Relaxed point defects in Al2MgSiN4 (Pmn21)

Each is one defect in a periodic cell, named by the atoms that it adds and removes. Nearby atoms may have rearranged, and its site needn't be the most stable one. Unless it was free, the lattice is the bulk crystal's, which may come from another functional.

Mg in place of one Si atom (Al16Mg9N32Si7, charge -1, atomic moments summing to 0.7 μB), relaxed in r2SCAN:
64
Lattice="6.325 5.3306 -4.9825 6.325 -5.3306 -4.9825 -6.325 5.3306 -4.9825" pbc="T T T"
N 6.325 4.31 -12.95
Al 4.767 3.503 -12.479
Al 7.882 3.503 -12.479
N 6.325 1.087 -10.702
N 4.551 3.525 -10.581
N 8.099 3.525 -10.582
N 1.758 3.597 -10.607
N 1.768 8.864 -10.592
N 3.164 0.753 -10.404
N 9.487 0.753 -10.404
N 3.178 6.098 -10.394
Al 1.597 1.808 -10.026
Al 4.729 1.763 -9.971
Al 7.921 1.763 -9.971
Si 3.171 4.387 -9.968
Mg 6.325 4.462 -10.035
Al 1.598 7.091 -9.973
N 3.148 -1.085 -8.215
N 9.501 -1.085 -8.215
N -1.531 1.925 -8.191
N 1.531 1.926 -8.191
N 3.187 4.275 -8.217
N 4.92 1.775 -8.087
N 7.729 1.775 -8.087
N -1.428 7.046 -8.093
N 1.427 7.046 -8.094
N 6.324 -0.75 -7.921
N -0.001 4.577 -7.885
N 6.324 4.563 -7.881
Al 4.746 -1.746 -7.489
Al 7.903 -1.745 -7.49
Mg 3.135 0.858 -7.525
Mg 9.514 0.858 -7.525
Si 6.325 0.95 -7.467
Al -1.588 3.603 -7.472
Al 1.586 3.604 -7.471
Al 4.756 3.556 -7.481
Al 7.893 3.557 -7.482
Mg 3.177 6.193 -7.521
Si 0 6.278 -7.468
Mg 0 0.868 -7.446
N 6.325 -4.251 -5.717
N 6.325 1.08 -5.722
N 4.567 -1.734 -5.624
N 4.557 3.533 -5.609
N -1.763 3.56 -5.586
N 1.763 3.56 -5.586
N 0 1.069 -5.494
N 3.148 0.768 -5.411
Mg 0 4.464 -5.05
Al 4.728 -3.522 -5.043
Si 3.154 -0.944 -4.985
Mg 6.325 -0.861 -5.016
Al -1.566 1.774 -4.953
Al 1.566 1.774 -4.953
Al 4.727 1.76 -4.991
Si -3.173 4.374 -4.975
Si 3.172 4.375 -4.975
Mg 6.325 4.449 -5.015
N 3.136 -1.054 -3.234
N -1.419 1.805 -3.053
N 1.419 1.805 -3.053
Mg 3.148 0.862 -2.538
Si 0 0.958 -2.49

Al in place of one N atom (Al17Mg8N31Si8, charge +2), loosely relaxed in r2SCAN:
64
Lattice="6.325 5.3306 -4.9825 6.325 -5.3306 -4.9825 -6.325 5.3306 -4.9825" pbc="T T T"
N 6.232 4.33 -12.78
Al 4.653 3.473 -12.412
Al 7.906 3.512 -12.445
Al 1.863 1.843 -10.944
N 6.325 1.138 -10.684
N 1.778 3.671 -10.707
N 8.104 3.531 -10.571
N 3.231 0.717 -10.507
N 4.521 3.519 -10.536
N 1.757 8.882 -10.55
N 9.496 0.77 -10.372
N 3.188 6.126 -10.396
Si 3.169 4.425 -9.955
Al 1.593 7.101 -9.969
Al 4.726 1.762 -9.937
Al 7.912 1.773 -9.946
Mg 6.318 4.331 -9.908
Mg 0.012 9.759 -9.925
Al 0.696 1.933 -8.799
N 3.148 -1.056 -8.208
N 9.496 -1.031 -8.221
N 3.196 4.355 -8.203
N -1.17 1.75 -8.086
N 4.853 1.795 -8.055
N 7.708 1.78 -8.074
N -1.407 7.11 -8.115
N 1.418 7.093 -8.088
N 6.273 -0.706 -7.969
N -0.043 4.648 -7.832
N 6.339 4.577 -7.817
Al 7.864 -1.561 -7.586
Al 4.751 -1.713 -7.478
Mg 3.039 0.88 -7.491
Mg 9.531 0.912 -7.528
Si 6.286 0.981 -7.465
Al 4.729 3.577 -7.458
Al 1.607 3.767 -7.461
Mg 3.173 6.257 -7.503
Al -1.517 3.534 -7.425
Al 7.904 3.527 -7.43
Si -0.01 6.35 -7.444
Si 0.023 0.589 -7.198
N 6.325 1.092 -5.725
N 6.426 -4.201 -5.59
N 4.601 -1.771 -5.593
N -1.75 3.505 -5.565
N 1.759 3.533 -5.567
N 4.572 3.569 -5.589
N -0.013 0.974 -5.518
N 3.15 0.747 -5.304
Mg -0.028 4.511 -5.089
Al 4.692 -3.542 -5.022
Si 3.173 -1.004 -4.967
Mg 6.34 -0.813 -4.998
Al 4.755 1.791 -5.004
Si -3.16 4.359 -4.976
Si 3.186 4.384 -4.968
Al -1.598 1.76 -4.909
Al 1.592 1.761 -4.917
N 3.196 -1.237 -3.229
N -1.37 1.812 -3.019
N 1.47 1.799 -2.909
Mg 3.313 0.694 -2.783
Si -0.025 0.932 -2.44

Al in place of one N atom (Al17Mg8N31Si8, charge +4), loosely relaxed in r2SCAN:
64
Lattice="6.325 5.3306 -4.9825 6.325 -5.3306 -4.9825 -6.325 5.3306 -4.9825" pbc="T T T"
N 6.301 4.616 -12.903
Al 7.836 3.542 -12.484
Al 4.707 3.629 -12.444
N 6.273 1.082 -10.687
N 1.706 8.874 -10.657
N 4.522 3.576 -10.552
N 8.042 3.592 -10.619
N 1.709 3.586 -10.539
N 9.443 0.82 -10.401
N 3.118 6.099 -10.365
N 3.112 0.746 -10.278
Mg 6.306 4.513 -10.087
Al 1.531 1.813 -9.963
Al 4.683 1.81 -9.969
Al 7.878 1.825 -9.982
Al 1.554 7.118 -9.994
Si 3.119 4.401 -9.939
N 3.118 -1.304 -8.311
N 9.447 -1.036 -8.228
N -1.397 1.827 -8.122
N 7.637 1.832 -8.117
N 3.092 4.219 -8.143
N -1.47 7.14 -8.057
N 1.344 7.091 -8.105
Mg 3.124 0.581 -8.01
N 1.464 1.899 -8.006
N 4.765 1.869 -8.025
N 6.381 4.666 -7.969
N 6.258 -0.712 -7.868
Al 1.239 3.831 -7.655
Al 4.879 3.739 -7.622
Al 4.714 -1.813 -7.503
Al 7.87 -1.71 -7.463
Mg 9.434 0.909 -7.528
Si 6.252 1.018 -7.457
Al -1.729 3.532 -7.516
Al 7.878 3.602 -7.543
Mg 3.136 6.248 -7.537
Si -0.012 0.996 -7.449
Si -0.052 6.398 -7.425
Al 3.031 2.558 -6.742
N 6.289 -4.225 -5.709
N -0.054 1.113 -5.723
N 6.276 1.14 -5.718
N 4.425 3.526 -5.711
N -1.775 3.559 -5.669
N 1.733 3.558 -5.699
N 4.501 -1.735 -5.63
N 3.098 0.912 -5.564
Mg 6.252 -0.82 -5.319
Si 3.107 -0.879 -5.061
Si -3.213 4.302 -5.052
Mg 6.285 4.481 -5.066
Al 4.699 -3.514 -5.015
Al -1.636 1.777 -4.994
Mg -0.058 4.479 -4.993
Si 3.105 4.487 -4.963
Al 1.448 1.776 -4.903
Al 4.744 1.776 -4.931
N 3.13 -0.973 -3.303
N -1.408 1.773 -3.118
N 1.393 1.856 -3.065
Mg 3.106 0.903 -2.46
Si -0.005 1.012 -2.471

Al in place of one N atom (Al17Mg8N31Si8, charge +6), loosely relaxed in r2SCAN:
64
Lattice="6.325 5.3306 -4.9825 6.325 -5.3306 -4.9825 -6.325 5.3306 -4.9825" pbc="T T T"
N 6.341 4.486 -12.855
Al 4.719 3.481 -12.422
Al 7.955 3.515 -12.433
Al 1.799 1.637 -10.815
N 6.335 0.996 -10.745
N 4.512 3.516 -10.562
N 8.162 3.509 -10.576
N 3.27 0.69 -10.46
N 1.816 8.91 -10.55
N 9.387 0.667 -10.447
N 1.617 3.477 -10.444
N 3.164 6.05 -10.345
Al 4.756 1.743 -9.998
Al 7.894 1.745 -10.007
Al 1.627 7.167 -9.951
Si 3.14 4.334 -9.893
Mg 6.352 4.324 -9.911
Al 0.056 2.866 -9.342
N 3.198 -1.074 -8.168
N -1.131 1.822 -8.161
N 3.134 4.197 -8.152
N 9.503 -1.046 -8.136
N 4.921 1.823 -8.136
N 7.755 1.815 -8.146
N -1.358 7.094 -8.112
N 1.433 7.08 -8.088
N 0.034 4.422 -8.033
N 6.335 4.565 -7.815
N 6.321 -0.694 -7.743
Mg 3.187 6.207 -7.601
Al 7.892 -1.698 -7.504
Mg 9.415 0.887 -7.468
Si 6.344 1.098 -7.517
Si 0.026 6.293 -7.502
Al 4.768 -1.792 -7.447
Mg 3.361 0.786 -7.428
Al 7.925 3.546 -7.433
Al 4.755 3.552 -7.427
Al -1.572 3.559 -7.342
Si -0.265 0.663 -7.24
Al 1.638 3.983 -7.177
N 6.349 1.372 -5.796
N 6.343 -4.196 -5.597
N 0.029 0.998 -5.632
N 4.538 3.593 -5.556
N 4.729 -1.874 -5.486
Mg 6.306 -0.492 -5.519
N -1.707 3.489 -5.515
N 1.711 3.487 -5.43
N 3.211 0.714 -5.324
Al 4.566 -3.752 -5.123
Al 4.756 1.851 -4.979
Mg 6.362 4.419 -5.017
Si 3.216 -1.034 -4.919
Al -1.596 1.738 -4.907
Al 1.63 1.695 -4.88
Si 3.161 4.347 -4.891
Si -3.119 4.354 -4.941
Mg -0.045 4.48 -4.872
N 3.222 -1.201 -3.198
N -1.369 1.776 -3.042
N 1.482 1.742 -2.874
Mg 3.335 0.723 -2.708
Si -0.032 0.906 -2.44

Al in place of one N atom (Al17Mg8N31Si8, charge -2), loosely relaxed in r2SCAN:
64
Lattice="6.325 5.3306 -4.9825 6.325 -5.3306 -4.9825 -6.325 5.3306 -4.9825" pbc="T T T"
N 6.306 4.629 -12.863
Al 4.713 3.707 -12.429
Al 7.9 3.709 -12.429
N 1.841 3.476 -10.72
N 6.308 1.262 -10.633
N 4.562 3.625 -10.567
N 8.051 3.625 -10.568
N 1.712 8.901 -10.57
N 3.163 0.76 -10.428
N 9.452 0.759 -10.427
N 3.089 6.082 -10.333
Al 1.586 1.781 -9.968
Al 4.69 1.835 -9.983
Al 7.925 1.836 -9.983
Mg 6.307 4.479 -9.982
Si 3.118 4.358 -9.942
Al 1.521 7.114 -9.917
N 3.146 -0.999 -8.214
N 9.467 -1.001 -8.213
N 3.255 4.182 -8.212
Al -0.018 4.551 -8.237
N -1.504 1.666 -8.063
N 1.468 1.667 -8.064
N 4.894 1.795 -8.12
N 7.719 1.795 -8.12
N -1.452 7.347 -8.063
N 1.418 7.347 -8.062
N 6.306 -0.775 -7.857
N 6.306 4.569 -7.876
Al 4.677 -1.821 -7.593
Al 7.934 -1.822 -7.593
Mg 3.027 6.141 -7.557
Mg 3.22 0.854 -7.462
Mg 9.392 0.853 -7.463
Si -0.018 0.986 -7.454
Si 6.307 0.991 -7.547
Al 4.79 3.548 -7.453
Al 7.822 3.547 -7.453
Al -1.781 3.427 -7.393
Al 1.742 3.427 -7.394
Si -0.017 6.545 -7.421
N 6.307 1.206 -5.833
N 6.307 -4.241 -5.697
N 4.448 -1.855 -5.737
N -0.019 1.098 -5.702
Mg 6.307 -0.885 -5.626
N 4.576 3.57 -5.587
N -1.867 3.47 -5.492
N 1.829 3.469 -5.492
Mg -0.019 4.491 -5.459
N 3.201 0.752 -5.348
Al 4.703 -3.549 -4.985
Si 3.169 -0.972 -4.96
Al -1.63 1.72 -4.951
Al 1.593 1.718 -4.952
Si -3.215 4.397 -4.96
Si 3.177 4.396 -4.959
Mg 6.306 4.486 -4.985
Al 4.769 1.784 -4.934
N 3.031 -1.15 -3.23
N -1.436 1.717 -3.097
N 1.4 1.715 -3.097
Mg 3.264 0.808 -2.577
Si -0.019 0.936 -2.458

Al in place of one N atom (Al17Mg8N31Si8, charge -4), loosely relaxed in r2SCAN:
64
Lattice="6.325 5.3306 -4.9825 6.325 -5.3306 -4.9825 -6.325 5.3306 -4.9825" pbc="T T T"
N 6.316 4.575 -12.843
Al 4.716 3.701 -12.423
Al 7.867 3.662 -12.381
Mg 3.17 6.23 -12.343
N 1.849 3.457 -10.686
N 6.335 1.263 -10.631
N 4.574 3.619 -10.553
N 9.44 0.737 -10.519
N 8.047 3.601 -10.543
N 1.793 8.945 -10.518
N 3.19 0.793 -10.405
N 3.028 6.014 -10.186
Al 1.596 1.767 -9.983
Al 4.729 1.83 -9.96
Al 7.956 1.818 -9.97
Mg 6.314 4.509 -9.98
Mg 0.015 9.836 -9.951
Si 3.125 4.32 -9.899
Al 1.557 7.147 -9.909
N -1.405 1.496 -8.355
N 9.479 -0.98 -8.206
N 3.274 4.097 -8.181
Al -0.207 4.451 -8.15
N 3.015 -0.907 -8.076
N 1.474 1.681 -8.096
N 4.95 1.773 -8.097
N 7.766 1.768 -8.109
N 1.399 7.302 -8.06
N -1.455 7.336 -8.044
N 6.369 4.518 -7.875
Al 4.703 -1.786 -7.817
N 6.405 -0.753 -7.753
Mg 3.065 6.113 -7.665
Al 7.959 -1.817 -7.563
Si -0.004 0.958 -7.528
Si 6.37 0.976 -7.507
Mg -3.03 6.09 -7.547
Mg 3.221 0.92 -7.432
Al -1.936 3.105 -7.375
Al 1.709 3.445 -7.42
Al 4.839 3.526 -7.431
Al 7.939 3.51 -7.426
Si -0.023 6.498 -7.416
N 6.373 -4.27 -5.776
N 4.457 -1.865 -5.847
N -0.009 1.111 -5.764
N 6.339 1.239 -5.791
Mg 6.3 -0.898 -5.597
N 4.607 3.575 -5.564
N 1.854 3.474 -5.511
Mg 0.009 4.5 -5.477
N 3.22 0.765 -5.365
Al 4.727 -3.584 -5.17
Al -1.688 1.858 -5.108
Si 3.202 -0.986 -5.018
Al 1.598 1.726 -4.981
Si 3.192 4.411 -4.964
Al 4.782 1.78 -4.913
N -1.669 3.706 -4.798
Si -3.178 4.474 -4.807
N 3.061 -1.131 -3.3
N -1.41 1.643 -3.138
N 1.438 1.719 -3.128
Si 0.013 0.91 -2.519

Al in place of one N atom (Al17Mg8N31Si8, charge +3, atomic moments summing to 0.4 μB), loosely relaxed in r2SCAN:
64
Lattice="6.325 5.3306 -4.9825 6.325 -5.3306 -4.9825 -6.325 5.3306 -4.9825" pbc="T T T"
N 6.307 4.606 -12.899
Al 4.719 3.608 -12.451
Al 7.861 3.583 -12.48
N 6.284 1.134 -10.664
N 1.709 8.892 -10.66
N 1.701 3.583 -10.55
N 4.512 3.591 -10.556
N 8.047 3.612 -10.608
N 9.428 0.814 -10.414
N 3.107 6.1 -10.35
N 3.124 0.757 -10.288
Mg 6.299 4.509 -10.086
Al 1.529 1.815 -9.953
Al 4.696 1.828 -9.981
Al 7.881 1.839 -9.973
Al 1.552 7.14 -9.985
Si 3.101 4.398 -9.933
N 3.148 -1.273 -8.319
N 9.443 -1.059 -8.232
N -1.45 1.722 -8.119
N 7.651 1.83 -8.103
N 3.065 4.203 -8.144
N -1.426 7.13 -8.058
N 1.38 7.191 -8.117
Mg 3.154 0.604 -8.025
N 1.468 1.871 -8
N 4.782 1.873 -8.034
N 6.377 4.653 -7.964
N 6.264 -0.712 -7.882
Al -1.646 3.486 -7.568
Al 4.865 3.733 -7.617
Al 1.106 3.886 -7.648
Mg 3.108 6.242 -7.551
Al 4.724 -1.811 -7.505
Al 7.863 -1.719 -7.464
Mg 9.421 0.88 -7.506
Si -0.022 0.981 -7.455
Si 6.26 1.013 -7.454
Al 7.898 3.603 -7.543
Mg -3.18 6.224 -7.454
Si 0.041 6.378 -7.427
Al 2.962 2.588 -6.772
N 6.287 -4.231 -5.707
N -0.058 1.107 -5.723
N 6.277 1.13 -5.713
N 4.406 3.527 -5.718
N -1.772 3.553 -5.691
N 1.704 3.559 -5.686
N 4.496 -1.747 -5.64
N 3.095 0.921 -5.554
Mg 6.237 -0.834 -5.227
Si 3.116 -0.873 -5.053
Si -3.197 4.309 -5.066
Mg 6.283 4.477 -5.057
Al 4.687 -3.534 -5.009
Al -1.64 1.781 -4.999
Mg -0.072 4.513 -5.012
Si 3.087 4.483 -4.965
Al 1.439 1.776 -4.897
Al 4.739 1.781 -4.932
N 3.157 -0.99 -3.3
N -1.41 1.768 -3.118
N 1.398 1.838 -3.056
Si -0.008 1.002 -2.47

Al in place of one N atom (Al17Mg8N31Si8, charge +1, atomic moments summing to 0.4 μB), loosely relaxed in r2SCAN:
64
Lattice="6.325 5.3306 -4.9825 6.325 -5.3306 -4.9825 -6.325 5.3306 -4.9825" pbc="T T T"
N 6.236 4.347 -12.761
Al 7.915 3.532 -12.455
Al 4.658 3.483 -12.399
Al 1.817 1.781 -10.809
N 6.333 1.152 -10.686
N 1.774 3.662 -10.72
N 8.114 3.533 -10.581
N 1.754 8.882 -10.559
N 4.512 3.517 -10.525
N 9.502 0.78 -10.359
N 3.172 6.118 -10.399
Al 4.713 1.751 -9.954
Si 3.146 4.413 -9.951
Mg 0.029 4.501 -9.984
Al 1.588 7.103 -9.974
Al 7.923 1.778 -9.947
Mg 6.315 4.311 -9.921
Mg 0.013 9.79 -9.921
Al 0.822 1.944 -8.675
N 3.157 -1.047 -8.231
N 9.51 -1.023 -8.201
N 3.182 4.36 -8.19
N -1.147 1.751 -8.093
N 4.848 1.786 -8.064
N 7.706 1.779 -8.076
N -1.405 7.129 -8.123
N 1.42 7.109 -8.092
N 6.28 -0.712 -7.964
N 6.332 4.557 -7.858
N -0.04 4.672 -7.834
Al 7.873 -1.609 -7.584
Al 4.752 -1.717 -7.487
Mg 3.013 0.891 -7.505
Mg 9.536 0.915 -7.529
Si 6.284 0.973 -7.467
Al 4.726 3.576 -7.466
Mg 3.173 6.263 -7.494
Al -1.502 3.539 -7.439
Al 7.897 3.535 -7.443
Al 1.597 3.773 -7.389
Si -0.012 6.365 -7.449
Si 0.04 0.612 -7.165
N 6.343 -4.253 -5.688
N 6.319 1.091 -5.726
N 4.607 -1.77 -5.599
N -1.743 3.485 -5.582
N 4.565 3.573 -5.591
N -3.029 6.005 -5.632
N -0.034 0.952 -5.48
N 1.749 3.573 -5.5
N 3.149 0.752 -5.309
Mg -0.043 4.523 -5.072
Al 4.733 -3.55 -5.024
Si 3.182 -1.001 -4.974
Al 4.75 1.797 -5.007
Si -3.146 4.361 -5.008
Al -1.614 1.751 -4.913
Al 1.578 1.766 -4.923
Si 3.191 4.399 -4.943
N 3.198 -1.234 -3.24
N -1.395 1.819 -3.051
N 1.456 1.788 -2.924
Mg 3.295 0.717 -2.779
Si -0.044 0.925 -2.472

Al in place of one N atom (Al17Mg8N31Si8, charge +5, atomic moments summing to 0.4 μB), loosely relaxed in r2SCAN:
64
Lattice="6.325 5.3306 -4.9825 6.325 -5.3306 -4.9825 -6.325 5.3306 -4.9825" pbc="T T T"
N 6.299 4.611 -12.908
Al 7.846 3.569 -12.48
Al 4.688 3.669 -12.44
N 6.27 1.086 -10.671
N 1.707 8.874 -10.662
N 4.523 3.579 -10.555
N 8.038 3.592 -10.621
N 1.71 3.586 -10.529
N 9.444 0.819 -10.407
N 3.119 6.104 -10.37
N 3.115 0.742 -10.277
Mg 6.303 4.513 -10.078
Al 1.53 1.805 -9.97
Al 4.663 1.821 -9.953
Al 7.899 1.83 -9.97
Al 1.559 7.119 -10.01
Si 3.123 4.409 -9.945
N 3.116 -1.313 -8.319
N 9.437 -1.031 -8.238
N 3.11 4.226 -8.152
N -1.392 1.817 -8.131
N 7.632 1.834 -8.117
N 1.347 7.087 -8.109
Mg 3.134 0.571 -8.029
N 1.473 1.871 -8.01
N 4.756 1.872 -8.013
N 6.378 4.67 -7.97
N -1.494 7.167 -8.048
N 6.256 -0.71 -7.854
Al 1.341 3.759 -7.657
Al 4.883 3.747 -7.613
Al 4.709 -1.821 -7.508
Al 7.873 -1.716 -7.467
Mg 9.414 0.896 -7.531
Si 6.249 1.025 -7.454
Al -1.84 3.457 -7.491
Al 7.857 3.605 -7.542
Mg 3.145 6.25 -7.536
Si -0.009 0.989 -7.446
Si -0.067 6.588 -7.368
Al 3.077 2.508 -6.714
N 6.291 -4.226 -5.712
N -0.053 1.108 -5.725
N 6.278 1.143 -5.713
N 4.432 3.521 -5.705
N -1.767 3.561 -5.668
N 1.74 3.552 -5.72
N 4.495 -1.739 -5.632
N 3.107 0.907 -5.548
Mg 6.249 -0.827 -5.417
Si 3.106 -0.882 -5.063
Si -3.217 4.301 -5.056
Mg 6.289 4.485 -5.069
Al 4.702 -3.516 -5.027
Al -1.631 1.769 -4.989
Mg -0.049 4.47 -4.981
Si 3.11 4.488 -4.974
Al 1.444 1.768 -4.9
Al 4.755 1.776 -4.921
N 3.113 -0.971 -3.304
N -1.408 1.773 -3.12
N 1.393 1.857 -3.066
Mg 3.095 0.901 -2.453
Si -0.006 1.014 -2.473

Al in place of one N atom (Al17Mg8N31Si8, charge -1, atomic moments summing to 0.4 μB), loosely relaxed in r2SCAN:
64
Lattice="6.325 5.3306 -4.9825 6.325 -5.3306 -4.9825 -6.325 5.3306 -4.9825" pbc="T T T"
N 6.307 4.627 -12.868
Al 4.714 3.708 -12.441
Al 7.9 3.708 -12.441
N 6.307 1.208 -10.668
N 1.813 3.5 -10.67
N 4.563 3.609 -10.579
N 8.05 3.61 -10.579
N 1.717 8.909 -10.581
N 3.167 0.762 -10.429
N 9.447 0.763 -10.428
N 3.096 6.085 -10.34
Al 1.591 1.768 -9.969
Al 4.699 1.823 -9.987
Al 7.915 1.824 -9.987
Mg 6.306 4.486 -9.996
Si 3.139 4.365 -9.945
Al 1.542 7.136 -9.935
N 3.156 -1.011 -8.216
N 9.457 -1.012 -8.216
N 3.267 4.193 -8.219
Al -0.02 4.531 -8.172
N -1.507 1.659 -8.069
N 1.47 1.66 -8.07
N 4.907 1.795 -8.112
N 7.706 1.795 -8.112
N -1.459 7.346 -8.082
N 1.423 7.347 -8.083
N 6.306 -0.779 -7.86
N 6.306 4.58 -7.888
Al 4.675 -1.823 -7.567
Al 7.937 -1.823 -7.568
Mg 3.037 6.148 -7.561
Mg 3.224 0.845 -7.472
Mg 9.389 0.844 -7.473
Si -0.018 0.981 -7.456
Si 6.307 0.986 -7.525
Al 4.798 3.559 -7.463
Al 7.815 3.559 -7.464
Si -0.018 6.581 -7.457
Al -1.827 3.402 -7.406
Al 1.79 3.402 -7.405
N 6.307 1.158 -5.785
N 6.307 -4.234 -5.7
N 4.476 -1.831 -5.687
N -0.019 1.105 -5.706
Mg 6.306 -0.895 -5.636
N 4.572 3.579 -5.598
N -1.851 3.483 -5.514
N 1.816 3.482 -5.513
N 3.194 0.755 -5.357
Mg -0.018 4.472 -5.296
Al 4.698 -3.562 -4.987
Si 3.149 -0.966 -4.963
Al -1.626 1.727 -4.955
Al 1.589 1.726 -4.955
Al 4.748 1.806 -4.952
Si -3.208 4.4 -4.965
Si 3.171 4.401 -4.965
Mg 6.307 4.492 -4.991
N 3.02 -1.137 -3.237
N -1.437 1.73 -3.094
N 1.401 1.729 -3.094
Mg 3.252 0.817 -2.579
Si -0.018 0.943 -2.461

Al in place of one N atom (Al17Mg8N31Si8, charge -3, atomic moments summing to 0.4 μB), loosely relaxed in r2SCAN:
64
Lattice="6.325 5.3306 -4.9825 6.325 -5.3306 -4.9825 -6.325 5.3306 -4.9825" pbc="T T T"
N 6.34 4.599 -12.846
Al 4.731 3.71 -12.424
Al 7.912 3.67 -12.423
Mg 3.106 6.247 -12.405
N 6.326 1.255 -10.651
N 1.862 3.471 -10.707
N 4.589 3.618 -10.557
N 8.074 3.609 -10.574
N 9.471 0.753 -10.46
N 1.729 8.941 -10.52
N 3.185 0.77 -10.41
N 3.096 6.042 -10.259
Al 1.604 1.78 -9.963
Al 4.722 1.828 -9.977
Al 7.944 1.821 -9.998
Mg 6.341 4.472 -9.973
Mg -0.007 9.83 -9.951
Si 3.143 4.333 -9.919
Al 1.567 7.136 -9.928
N 3.141 -0.988 -8.165
N 9.484 -0.976 -8.202
N -1.429 1.59 -8.163
N 7.712 1.763 -8.156
N 3.271 4.144 -8.193
Al -0.174 4.455 -8.174
N 1.492 1.666 -8.065
N 4.916 1.781 -8.112
N -1.436 7.349 -8.063
N 1.429 7.305 -8.073
N 6.354 4.536 -7.863
N 6.338 -0.784 -7.83
Al 4.708 -1.824 -7.627
Al 7.957 -1.815 -7.582
Mg 3.058 6.12 -7.59
Mg 3.233 0.868 -7.457
Si 0.012 0.966 -7.474
Si 6.33 0.973 -7.544
Mg -3.033 6.133 -7.549
Al 1.723 3.446 -7.412
Al 4.823 3.533 -7.44
Al 7.912 3.489 -7.425
Si -0.007 6.498 -7.442
Al -1.966 3.259 -7.283
N 4.468 -1.857 -5.759
N 6.348 1.214 -5.826
N 6.348 -4.248 -5.72
N -0.008 1.097 -5.713
Mg 6.334 -0.882 -5.588
N 4.598 3.57 -5.574
N 1.849 3.477 -5.498
Mg -0.002 4.491 -5.47
N 3.222 0.766 -5.375
N -1.799 3.528 -5.328
Al 4.735 -3.558 -5.029
Si 3.191 -0.963 -4.98
Al -1.631 1.725 -4.961
Al 1.612 1.726 -4.964
Si 3.195 4.404 -4.955
Al 4.795 1.776 -4.93
Si -3.192 4.42 -4.904
N 3.026 -1.09 -3.27
N -1.404 1.691 -3.098
N 1.426 1.722 -3.107
Si 0.019 0.913 -2.47

Si in place of one N atom (Al16Mg8N31Si9, charge +3), loosely relaxed in r2SCAN:
64
Lattice="6.325 5.3306 -4.9825 6.325 -5.3306 -4.9825 -6.325 5.3306 -4.9825" pbc="T T T"
N 6.254 4.347 -12.79
Al 4.662 3.473 -12.421
Al 7.918 3.495 -12.437
Al 1.865 1.866 -10.895
N 6.328 1.13 -10.691
N 1.791 3.686 -10.716
N 8.103 3.533 -10.567
N 3.227 0.731 -10.479
N 4.54 3.53 -10.544
N 1.763 8.881 -10.549
N 9.491 0.761 -10.389
N 3.208 6.126 -10.385
Al 7.91 1.772 -9.952
Si 3.177 4.419 -9.968
Al 1.598 7.098 -9.97
Al 4.742 1.768 -9.944
Mg 6.33 4.335 -9.899
Mg 0.015 9.737 -9.936
Si 0.603 1.898 -8.775
N 3.145 -1.057 -8.201
N 9.499 -1.035 -8.235
N 3.161 4.289 -8.215
N -1.168 1.781 -8.102
N 4.878 1.8 -8.064
N 7.716 1.783 -8.079
N -1.403 7.11 -8.115
N 1.422 7.086 -8.091
N 6.28 -0.71 -7.967
N -0.053 4.646 -7.848
N 6.335 4.587 -7.796
Al 7.87 -1.566 -7.583
Al 4.755 -1.711 -7.477
Mg 3.136 0.854 -7.488
Mg 9.499 0.897 -7.52
Si 6.3 0.978 -7.464
Al 4.727 3.566 -7.454
Al 1.561 3.789 -7.47
Mg 3.169 6.224 -7.526
Al 7.907 3.527 -7.426
Al -1.54 3.575 -7.418
Si -0.007 6.349 -7.447
Si -0.053 0.59 -7.208
N 6.332 1.088 -5.725
N 4.597 -1.763 -5.594
N 0.007 0.987 -5.55
N -1.75 3.513 -5.561
N 1.753 3.518 -5.598
N 4.572 3.561 -5.592
N 6.437 -4.188 -5.503
N 3.148 0.753 -5.327
Al 4.657 -3.528 -5.059
Mg -0.025 4.514 -5.077
Si 3.169 -0.994 -4.968
Mg 6.346 -0.827 -5.008
Al 4.762 1.785 -5.003
Si -3.163 4.365 -4.969
Si 3.185 4.377 -4.984
Al -1.589 1.772 -4.906
Al 1.607 1.764 -4.915
N 3.187 -1.213 -3.229
N -1.366 1.804 -3.005
N 1.469 1.798 -2.892
Mg 3.308 0.712 -2.749
Si -0.012 0.936 -2.449

Si in place of one N atom (Al16Mg8N31Si9, charge +5), loosely relaxed in r2SCAN:
64
Lattice="6.325 5.3306 -4.9825 6.325 -5.3306 -4.9825 -6.325 5.3306 -4.9825" pbc="T T T"
N 6.381 4.53 -13.02
Al 4.821 3.536 -12.485
Al 7.91 3.557 -12.478
N 6.414 1.087 -10.762
N 1.846 3.618 -10.602
N 4.663 3.582 -10.601
N 8.106 3.575 -10.6
N 1.844 8.847 -10.607
N 3.276 0.744 -10.476
N 3.392 6.201 -10.357
N 9.477 0.735 -10.184
Al 1.534 7.066 -10.16
Al 1.783 1.839 -10.052
Al 4.834 1.784 -10.021
Si 3.271 4.38 -9.956
Mg 0.09 4.483 -9.967
Mg 6.356 4.517 -9.968
Al 7.892 1.821 -9.932
Al 3.618 7.561 -8.93
Si 0.075 0.871 -8.357
N 3.278 -1.247 -8.299
N 9.53 -1.187 -8.201
N 1.504 1.742 -8.186
N 3.183 4.198 -8.236
N 1.618 7.084 -8.197
N 4.931 1.737 -8.139
N 7.733 1.813 -8.064
N -1.29 7.105 -8.132
N 6.395 -0.744 -7.937
Mg 9.484 0.82 -7.882
N 0.074 4.55 -7.892
N 6.33 4.568 -7.807
N -1.297 1.724 -7.729
Al -1.524 3.628 -7.581
Al 7.928 -1.749 -7.471
Mg 3.191 0.833 -7.523
Si 6.335 0.958 -7.507
Al 1.598 3.466 -7.507
Al 4.751 3.493 -7.51
Al 7.941 3.569 -7.496
Si 0.086 6.27 -7.514
Al 4.895 -1.605 -7.332
Mg 2.963 5.855 -7.198
Si -1.296 1.61 -5.943
N 6.298 1.05 -5.763
N -1.701 3.354 -5.563
N 1.753 3.514 -5.615
N 4.539 3.504 -5.645
Al 4.638 -3.519 -5.515
N 4.618 -1.679 -5.497
N 6.363 -4.287 -5.41
N 3.107 0.773 -5.384
Mg 6.334 4.274 -5.185
Si -3.118 4.413 -5.084
Mg 0.041 4.475 -5.059
Al 4.733 1.75 -5.009
Si 3.159 -0.922 -4.942
Al 1.601 1.81 -4.91
Si 3.179 4.281 -4.935
N 3.186 -1.069 -3.21
N 1.324 1.774 -3.025
Mg 3.221 0.902 -2.615
N -1.539 1.761 -2.568
Si -0.004 0.9 -2.368
